Relaxed surfaces of KZr2N3 (P-3m1)

Miller indices refer to the conventional cell with roughly a = 3.3 Å, c = 9.0 Å. A slab's termination, or an adsorbate's site, needn't be the most stable one. Unless it was free, the lattice is the bulk crystal's, which may come from another functional.

A (0001) slab (2 K, 6 N and 4 Zr atoms), relaxed in r2SCAN with the first 5 atoms held:
12
Lattice="3.2974 0 0 -1.6487 2.8557 0 0 0 31.5748" pbc="T T F"
N 1.649 0.952 12.579
K 0 0 14.718
N 0 1.904 16.857
Zr 1.649 0.952 17.827
N 0 0 19.256
N 0 1.904 7.91
Zr 1.649 0.952 8.674
N 0 0 10.239
Zr 0 1.904 11.559
Zr 0 1.904 20.654
N 1.649 0.952 21.672
K 0 0 23.689
